Relaxed structures: F-43m AgI(110) on I41/amd HfSiO4(101)

2 cells of AgI(110) on 2 of HfSiO4(101), with [001] along [010]; the film is strained by +0.7% and −3.8% in the plane and +1.7% along its normal. The learned potential PET-MAD placed the film on the substrate, for up to three pairs of terminations. DFT then relaxed up to 6 Å on each side of the interface, with the rest of the substrate held and the rest of the film rigid, and the same atoms of each slab alone.

The strained slab of F-43m AgI(110) alone (16 Ag and 16 I atoms), relaxed in r2SCAN+rVV10:
32
Lattice="-3.8999 5.2712 0 -7.1246 -5.2712 0 0 0 30.24" pbc="T T F"
I -7.366 -1.43 6.684
I -3.9 1.218 6.894
Ag -6.298 0.621 8.216
Ag -2.393 3.09 8.303
Ag -6.541 -2.37 9.131
Ag -2.725 0.229 9.187
I -10.947 0.038 9.344
I -3.661 -2.523 9.451
I -7.312 -1.4 11.656
I -3.75 1.236 11.656
Ag -6.562 1.314 11.656
Ag -2.999 3.949 11.656
Ag -6.393 -2.64 13.998
Ag -2.831 -0.004 13.998
I -7.481 2.553 13.998
I -3.919 5.189 13.998
I -7.312 -1.4 16.341
I -3.75 1.236 16.341
Ag -6.562 1.314 16.341
Ag -2.999 3.949 16.341
Ag -6.393 -2.64 18.683
Ag -2.831 -0.004 18.683
I -7.481 2.553 18.683
I -3.919 5.189 18.683
I -7.363 -1.294 20.952
I -3.801 1.342 20.952
Ag -6.676 1.498 21.186
Ag -3.114 4.134 21.186
Ag -5.765 -3.373 22.029
Ag -2.202 -0.737 22.029
I -11.016 -0.006 23.582
I -7.454 2.63 23.582
